Relaxed structures: amorphous Si56B25Ge10Li9 oxide

A learned potential made each cell by melting and quenching, and DFT then relaxed it at 0 K.

A cell of the glass, with its volume free (B9Ge4Li3O63Si20), relaxed in r2SCAN+rVV10:
99
Lattice="11.0947 0 0 0 11.0947 0 0 0 11.0947" pbc="T T T"
O 9.201 7.973 0.027
O 3.719 0.67 0.585
O 0.248 3.804 0.593
B 5.685 3.782 0.733
O 7.626 9.922 0.723
B 6.602 6.072 0.776
O 5.628 5.127 0.942
O 0.851 6.37 0.89
Si 1.593 7.778 1.104
O 9.537 5.62 1.324
O 3.144 7.469 1.4
Si 11.092 5.137 1.456
O 4.925 3.044 1.6
O 6.8 7.111 1.626
Ge 4.764 1.314 1.817
O 6.355 0.671 1.93
Si 7.309 10.475 2.2
O 1.024 8.474 2.484
B 3.68 7.102 2.599
O 8.659 11.078 2.916
O 0.391 4.771 2.959
O 6.683 9.35 3.148
O 3.412 5.866 3.174
Ge 6.208 7.6 3.229
O 4.5 7.998 3.218
O 4.14 1.227 3.436
O 2.717 10.124 3.619
O 0.109 10.645 3.609
O 5.715 5.743 3.728
Si 1.243 9.484 3.746
B 4.462 5.286 3.844
Si 9.648 10.54 4.068
O 1.24 2.614 4.285
O 9.746 3.419 4.342
Si 0.208 3.875 4.268
O 9.343 8.985 4.345
Li 5.851 2.6 4.412
Si 3.544 0.125 4.481
Li 7.268 5.345 4.595
O 7.354 7.258 4.569
O 4.254 4.143 4.653
O 7.462 3.618 5.08
B 8.718 3.224 5.246
B 1.385 1.708 5.309
O 9.718 6.629 5.303
Si 8.67 7.869 5.266
O 1.091 8.865 5.268
O 2.443 0.873 5.412
O 6.342 1.124 5.391
O 9.506 0.199 5.484
O 0.568 4.82 5.533
O 4.648 10.539 5.45
B 5.849 0.02 5.9
B 4.154 4.049 6.004
O 0.458 1.665 6.32
Si 10.758 5.908 6.304
O 9.02 2.528 6.442
Li 7.121 2.288 6.548
Si 10.023 1.254 6.581
O 4.287 2.785 6.559
Si 1.495 8.31 6.745
O 4.003 5.157 6.8
O 3.091 8.027 6.754
O 8.314 8.356 6.773
O 0.649 6.955 7.008
O 6.497 10.552 7.032
O 9.822 5.127 7.359
O 5.6 7.936 7.645
Ge 6.965 9.023 7.677
O 9.881 0.715 8.078
Si 4.049 7.886 8.061
O 1.185 9.201 8.095
B 3.956 5.238 8.187
O 6.414 2.598 8.323
Ge 4.654 2.654 8.273
O 3.787 6.438 8.769
Si 9.887 4.594 8.864
O 4.114 4.145 9.003
O 4.064 1.278 9.111
O 0.136 3.697 9.067
O 8.563 3.75 9.233
O 3.559 8.967 9.172
O 7.471 9.072 9.337
Si 2.013 9.396 9.501
Si 7.393 2.732 9.641
Si 9.592 0.72 9.663
O 9.93 5.872 9.833
O 8.092 1.309 9.935
O 1.984 10.963 9.872
O 9.657 10.305 10.185
Si 2.961 1.063 10.298
O 2.077 2.411 10.423
Si 0.531 2.874 10.419
O 10.667 1.582 10.49
Si 8.456 9.305 10.602
O 7.481 5.945 10.819
O 1.454 8.608 10.809
O 6.46 3.166 10.874
Si 9.027 6.385 11.068

A cell of the glass, with its volume free (B9Ge3Li3O63Si21), relaxed in r2SCAN+rVV10:
99
Lattice="11.2947 0 0 0 11.2947 0 0 0 11.2947" pbc="T T T"
O 4.185 1.646 0.09
B 9.656 2.291 0.061
O 10.719 3.148 0.117
Si 8.012 7.508 0.138
Si 2.621 1.215 0.267
B 4.427 4.897 0.287
O 10.309 5.469 0.357
O 4.597 6.25 0.406
O 4.342 9.021 0.43
B 11.15 4.379 0.485
Li 7.246 10.396 0.568
O 2.557 10.936 0.639
O 7.597 6.121 0.867
O 1.1 4.593 0.972
O 9.006 1.893 1.199
O 8.335 8.683 1.248
O 3.684 4.304 1.259
O 2.075 2.166 1.461
Si 3.459 9.888 1.494
Si 2.262 3.748 1.721
O 6.651 10.996 2.16
O 8.652 4.201 2.387
Si 8.026 5.662 2.365
O 2.485 8.884 2.372
Si 8.914 2.638 2.632
O 4.296 10.735 2.587
Si 8.871 8.426 2.771
O 0.508 0.353 2.929
O 9.091 6.807 2.861
B 5.588 11.223 2.855
O 10.126 9.414 3.029
O 6.658 5.602 3.22
O 2.19 3.998 3.292
O 10.347 2.571 3.374
O 7.82 1.912 3.523
Si 11.109 10.427 3.807
Si 2.181 8.669 3.948
O 7.74 8.729 3.867
O 5.609 0.651 4.138
Si 11.269 1.458 4.057
O 5.083 7.129 4.097
B 5.874 6.008 4.228
O 1.791 7.144 4.365
O 0.979 9.577 4.503
Si 7.085 1.11 4.703
Si 1.449 3.88 4.694
O 0.157 4.883 4.75
O 3.502 9.128 4.794
O 10.492 0.239 4.881
O 1.026 2.32 4.945
O 7.773 11.014 5.223
O 10.355 7.434 5.31
Si 4.681 8.146 5.298
Si 7.478 9.45 5.278
Ge 0.532 6.474 5.381
Li 4.558 10.882 5.391
O 5.878 5.392 5.477
O 5.911 9.16 5.616
O 2.442 4.513 5.795
O 8.023 6.231 5.831
O 7.226 2.071 6
B 6.793 5.942 6.349
Si 9.12 7.312 6.366
O 8.398 8.766 6.433
O 4.112 2.56 6.563
O 4.179 7.43 6.633
B 8.035 2.025 7.116
O 9.259 2.633 7.115
O 0.865 6.326 7.113
O 4.947 0.027 7.159
Ge 3.246 3.931 7.216
Si 4.127 1.287 7.619
O 6.4 6.371 7.594
B 10.406 2.942 7.805
O 9.659 6.744 7.762
O 2.526 0.947 7.878
Si 4.791 6.616 7.891
O 10.661 4.277 8.019
O 4.099 5.185 8.027
Si 10.975 5.853 8.129
O 7.544 1.385 8.214
O 0.015 1.971 8.168
Li 6.403 10.886 8.332
O 2.125 3.468 8.485
Si 1.552 1.951 8.709
O 4.723 2.041 8.937
O 4.503 7.547 9.179
O 0.005 6.23 9.664
Si 7.738 1.203 9.846
O 7.343 10.992 10.093
O 9.241 1.787 10.165
O 1.69 1.518 10.265
Si 5.147 2.511 10.406
O 9.338 7.306 10.53
O 6.72 2.241 10.607
O 4.982 4.13 10.602
B 10.32 6.353 10.623
O 6.723 8.032 10.622
Ge 5.016 7.686 10.836

A cell of the glass, with its volume free (B9Ge4Li3O63Si20), relaxed in r2SCAN+rVV10:
99
Lattice="11.0053 0 0 0 11.0053 0 0 0 11.0053" pbc="T T T"
Si 1.788 6.086 0.241
O 5.033 4.87 0.305
Si 0.13 1.806 0.525
Si 4.252 9.579 0.468
O 1.677 2.294 0.62
O 2.306 4.592 0.673
O 10.267 3.136 0.831
O 9.961 9.671 0.771
O 7.649 3.124 0.852
O 5.018 8.256 1.008
O 1.909 7.013 1.529
O 9.682 6.99 1.474
B 5.554 4.76 1.579
Si 8.981 3.508 1.744
O 3.54 10.36 1.694
O 10.963 0.769 1.755
O 6.267 5.837 2.056
Si 10.064 10.472 2.158
O 5.313 3.67 2.389
O 9.174 4.934 2.43
Ge 5.301 7.257 2.422
B 9.996 6.06 2.456
O 8.623 10.937 2.746
O 8.951 2.522 3.011
O 3.951 1.584 3.143
Si 3.55 0.004 3.169
O 3.92 6.578 3.184
O 6.575 1.426 3.288
O 0.012 6.18 3.313
Ge 1.986 6.644 3.286
Si 5.313 2.443 3.428
O 10.779 9.693 3.368
Si 8.163 1.25 3.568
O 6.187 8.122 3.692
O 1.991 8.318 3.848
O 2.028 10.925 3.775
Li 1.411 1.802 4.013
Si 1.141 9.589 4.219
O 4.574 10.32 4.195
O 2.16 5.454 4.519
Li 0.415 4.851 4.652
Li 3.975 5.542 4.82
Ge 5.297 8.945 4.946
O 5.429 2.966 4.989
O 8.591 1.209 5.137
O 0.647 3.104 5.135
O 2.468 1.844 5.765
O 3.982 8.119 5.799
O 0.838 9.633 5.817
B 1.631 2.978 5.99
B 5.852 2.175 6.069
O 6.41 9.431 6.195
O 9.151 3.666 6.35
O 5.121 1.104 6.479
Si 8.583 2.141 6.475
O 7.652 5.499 6.714
O 5.208 6.336 6.685
O 7 2.409 6.759
B 4.341 7.404 6.902
Ge 3.469 1.074 6.965
O 1.987 3.812 7.064
B 8.738 4.743 7.079
O 3.033 10.417 7.133
Si 1.486 9.916 7.273
B 6.63 9.146 7.523
O 9.373 1.342 7.64
Si 6.571 6.311 7.614
O 0.663 0.133 7.938
O 6.956 7.861 7.925
O 4.02 7.749 8.171
O 9.376 5.112 8.252
O 1.553 8.632 8.278
O 6.533 10.17 8.425
O 3.29 1.95 8.457
Si 2.703 3.473 8.468
Si 10.295 0.531 8.691
O 3.939 4.459 8.845
O 6.292 5.538 9.013
O 9.548 10.178 9.135
Si 2.802 8.101 9.189
O 8.46 3.266 9.367
B 8.919 4.552 9.411
O 1.622 3.583 9.654
O 5.916 3.021 9.814
Si 5.271 4.507 9.756
O 2.545 6.722 9.97
O 9.558 7.769 9.992
Si 6.698 10.545 9.998
O 10.686 1.284 10.072
O 7.456 0.969 10.195
Si 7.367 2.568 10.346
O 3.194 9.211 10.298
Si 9.188 9.267 10.42
O 8.839 5.274 10.567
O 0.279 5.895 10.725
O 7.608 9.416 10.708
O 5.294 10.606 10.774
Si 9.825 6.509 10.946
B 1.902 3.493 10.997

A cell of the glass, with its volume free (B10Ge3Li4O65Si21), relaxed in r2SCAN+rVV10:
103
Lattice="11.1186 0 0 0 11.1186 0 0 0 11.1186" pbc="T T T"
O 10.468 3.026 0.157
O 10.662 0.43 0.412
O 5.072 3.216 0.444
O 2.893 6.357 0.378
O 5.372 5.732 0.675
Si 8.498 8.145 0.691
O 0.836 4.718 1.043
B 9.82 10.532 1.043
B 0.248 3.496 1.079
O 0.985 7.568 1.065
Si 4.504 10.585 1.225
Li 1.057 0.044 1.54
O 7.239 8.725 1.497
O 3.961 9.145 1.498
Si 5.321 4.366 1.59
Li 2.819 7.828 1.623
O 8.667 11.026 1.732
O 9.557 7.553 1.796
O 10.796 9.812 1.832
O 3.433 0.577 1.897
O 5.942 11.012 1.887
Si 11.015 8.221 2.05
O 0.647 2.66 2.119
Si 7.311 10.226 2.16
O 6.651 3.943 2.426
O 4.181 4.591 2.771
Si 2.921 0.662 3.431
B 1.19 2.83 3.364
O 0.626 8.223 3.515
O 1.658 10.738 3.486
O 2.341 2.158 3.693
O 7.408 9.967 3.749
Ge 6.516 3.368 4.076
B 4.247 4.866 4.12
O 5.78 1.809 4.233
O 0.566 3.532 4.377
Si 0.887 9.591 4.373
O 3.97 0.377 4.624
O 8.073 3.462 4.791
O 3.237 5.489 4.79
O 10.53 10.075 4.844
O 5.384 4.526 4.871
B 7.537 10.589 4.923
B 9.938 0.172 5.035
O 10.706 1.291 5.017
O 8.598 0.281 5.248
B 4.903 1.233 5.157
O 1.884 9.261 5.589
Si 0.128 2.65 5.682
O 6.555 10.374 5.872
O 8.78 5.693 6.038
Si 8.622 4.086 6.177
Si 2.991 5.906 6.348
O 7.643 8.062 6.34
O 4.94 1.574 6.467
O 10.047 3.397 6.512
O 1.731 6.872 6.534
O 1.275 2.409 6.755
Li 5.688 5.187 6.762
O 4.364 6.642 6.927
Si 1.735 8.456 6.984
Si 8.209 6.781 7.113
Si 6.959 9.372 7.072
O 2.91 4.604 7.299
O 7.667 3.702 7.45
O 0.787 0.062 7.59
O 5.694 8.748 7.836
O 0.407 8.856 7.774
O 7.016 5.946 7.91
O 3.05 8.642 7.931
Si 4.496 1.179 7.99
O 8.058 10.059 7.987
O 2.96 0.815 8.138
Si 4.435 7.835 8.087
Si 1.44 1.541 8.162
B 0.086 10.168 8.156
O 9.267 7.209 8.252
Li 9.385 2.912 8.471
O 5.536 0.087 8.57
B 7.504 4.688 8.584
O 4.853 2.481 8.887
Si 2.513 4.366 8.862
O 0.046 1.814 9.129
O 2.146 2.872 9.13
O 10.291 10.352 9.118
O 8.823 4.861 9.201
O 1.613 5.555 9.42
O 6.589 4.262 9.59
O 4.606 7.227 9.583
Ge 8.582 10.583 9.579
Si 9.261 6.372 9.656
O 4.008 4.71 9.753
O 8.795 1.276 9.904
B 5.724 10.872 9.905
Si 5.248 3.533 9.971
O 10.621 6.48 10.429
O 6.943 10.464 10.353
Si 10.305 1.601 10.477
Si 4.24 6.152 10.699
O 8.147 7.082 10.651
O 4.649 10.977 10.747
Ge 1.087 6.1 11.09
O 9.225 9.503 11.111

A cell of the glass, with its volume free (B9Ge4Li3O63Si20), relaxed in r2SCAN+rVV10:
99
Lattice="11.3944 0 0 0 11.3944 0 0 0 11.3944" pbc="T T T"
O 2.105 8.033 0.065
Si 2.005 9.648 0.118
Si 10.048 3.358 0.343
O 6.374 8.14 0.308
Si 7.999 8.104 0.298
Si 3.306 1.982 0.705
Ge 7.657 5.191 0.732
O 3.017 3.537 0.818
O 4.247 6.765 0.927
O 9.814 1.821 0.973
O 8.5 6.713 0.975
O 1.94 5.595 1.146
O 8.606 9.39 1.068
Si 2.679 7.023 1.21
O 10.493 4.219 1.664
B 2.685 4.557 1.67
O 2.181 10.125 1.652
O 3.744 1.282 2.088
O 7.097 4.683 2.302
Si 9.18 1.546 2.442
O 7.663 2.079 2.488
O 2.55 7.765 2.649
Si 8.615 9.888 2.608
O 9.241 11.371 2.768
B 4.821 1.551 2.898
O 3.212 4.727 2.908
Si 2.903 9.33 2.887
O 4.51 9.533 2.859
O 5.317 2.828 2.982
O 1.031 3.052 3.074
Si 6.859 3.326 3.143
Si 10.955 3.699 3.121
O 7.095 9.883 3.137
O 9.583 8.875 3.417
O 5.464 0.543 3.542
O 9.955 2.442 3.581
Si 5.648 10.332 3.674
O 1.205 0.812 3.971
O 10.799 4.969 4.105
B 1.484 2.21 4.211
O 2.346 9.83 4.298
Si 3.264 4.142 4.403
O 2.884 2.563 4.49
O 7.378 3.618 4.651
Si 1.368 10.947 4.944
O 4.73 4.567 4.974
Ge 10.157 8.919 5.058
O 5.559 10.068 5.269
O 11.373 10.152 5.29
O 0.628 2.584 5.421
O 2.221 4.922 5.427
Si 10.263 5.699 5.447
O 10.603 7.284 5.454
B 7.623 4.538 5.642
O 8.687 5.394 5.612
Li 10.282 1.923 5.815
O 8.787 9.38 6.026
B 5.779 11.039 6.217
O 2.048 0.092 6.32
Ge 1.068 3.978 6.35
O 4.742 0.381 6.717
Ge 5.086 4.782 6.661
O 11.064 4.995 6.692
O 7.041 11.311 6.659
O 6.812 4.605 6.753
Si 8.379 10.523 7.094
O 9.578 0.206 7.191
O 4.678 6.371 7.279
Si 3.313 11.296 7.287
O 4.049 3.656 7.545
O 3.499 9.705 7.625
O 10.593 2.239 7.721
B 10.416 0.981 8.022
O 1.703 3.724 7.989
B 2.459 8.978 8.127
B 2.986 4.185 8.245
O 2.578 7.653 8.362
O 1.275 9.629 8.364
O 8.039 9.789 8.511
Si 3.82 6.652 8.632
O 3.031 0.73 8.668
Li 11.239 3.592 8.843
O 10.253 9.142 9.023
O 11.068 0.296 9.088
O 3.158 5.235 9.105
B 8.906 9.031 9.24
Si 0.085 10.121 9.313
O 4.761 7.263 9.782
Si 3.226 0.517 10.239
O 8.478 8.143 10.159
O 11.079 3.183 10.579
O 3.191 10.323 10.597
Li 0.185 1.393 10.77
O 4.382 1.458 10.931
O 0.581 10.104 10.868
O 6.268 5.555 11.123
Si 5.402 6.932 11.222
O 2.068 1.211 11.257
O 8.601 3.998 11.3

A cell of the glass, with its volume free (B9Ge4Li3O63Si20), relaxed in r2SCAN+rVV10:
99
Lattice="11.1507 0 0 0 11.1507 0 0 0 11.1507" pbc="T T T"
O 0.669 2.427 0.114
O 2.286 6.736 0.166
O 4.823 7.163 0.202
Si 3.391 7.908 0.17
O 8.888 9.819 0.3
Ge 6.454 7.597 0.587
Si 1.934 3.115 0.813
O 9.524 4.915 0.876
O 3.206 2.139 1.107
O 10.286 0.64 1.319
O 3.214 8.852 1.441
Si 9.028 10.818 1.588
O 7.606 0.394 1.781
B 9.605 5.174 2.233
O 0.571 6.147 2.249
O 1.587 3.682 2.285
O 6.747 7.648 2.321
O 10.864 8.333 2.437
O 5.144 0.763 2.629
Ge 3.932 2.021 2.699
O 6.683 5.03 2.746
B 0.695 7.423 2.703
O 8.949 6.248 2.773
O 9.318 10.013 2.949
Si 6.717 0.867 3.046
Si 2.921 8.853 3.012
O 10.32 4.335 3.086
Si 0.743 4.757 3.106
Si 7.4 6.427 3.181
O 7.084 2.43 3.306
O 4.678 3.496 3.279
B 10.339 9.218 3.348
O 2.347 10.318 3.318
O 1.814 7.742 3.392
Si 6.237 3.758 3.653
O 4.223 8.412 3.824
O 2.772 1.663 3.943
O 7.01 11.104 4.341
Si 2.354 0.225 4.532
O 1.497 5.034 4.497
O 10.784 9.289 4.63
O 7.27 6.598 4.795
B 4.369 7.669 4.96
O 3.792 6.41 5.068
O 0.888 0.375 5.176
O 6.551 4.137 5.199
Si 2.701 5.325 5.552
O 3.462 10.801 5.587
O 9.493 0.29 5.734
Si 10.84 10.551 5.671
Ge 7.76 0.101 5.914
O 5.135 8.273 5.903
O 3.37 3.888 5.958
Si 7.088 5.455 5.975
O 7.039 1.587 6.554
O 8.512 5.259 6.749
O 1.988 5.9 6.913
O 5.938 5.874 7.039
O 7.318 9.981 6.977
Si 3.637 0.022 7.146
O 0.178 9.944 7.101
O 2.85 1.451 7.257
Si 3.411 2.984 7.316
O 9.323 8.704 7.292
Ge 5.728 7.588 7.394
O 10.965 4.636 7.608
O 5.112 0.261 7.749
Si 6.033 1.606 7.824
O 4.968 2.857 7.793
B 10.549 8.996 7.806
B 8.054 9.101 7.873
Si 9.384 4.657 7.965
O 3.051 9.933 8.027
Si 1.334 4.958 8.057
O 7.21 7.954 8.159
O 8.851 3.173 8.271
O 2.336 3.711 8.305
O 4.371 7.883 8.468
B 3.56 8.907 8.814
O 11.075 8.556 8.963
Li 1.228 10.121 8.978
O 6.914 1.643 9.192
O 8.363 9.769 9.208
O 9.316 5.506 9.408
O 1.23 5.749 9.487
Si 8.208 2.519 9.617
Li 10.785 6.888 9.57
O 0.262 0.054 10.103
O 3.068 8.914 10.085
Li 10.22 9.819 10.055
O 9.366 1.727 10.372
O 7.686 3.77 10.532
B 7.924 9.562 10.46
B 1.998 5.596 10.643
Si 8.474 5.151 10.805
O 6.701 9.077 10.856
Si 10.792 1.185 10.994
O 2.394 4.382 11.065
O 7.511 6.391 11.08
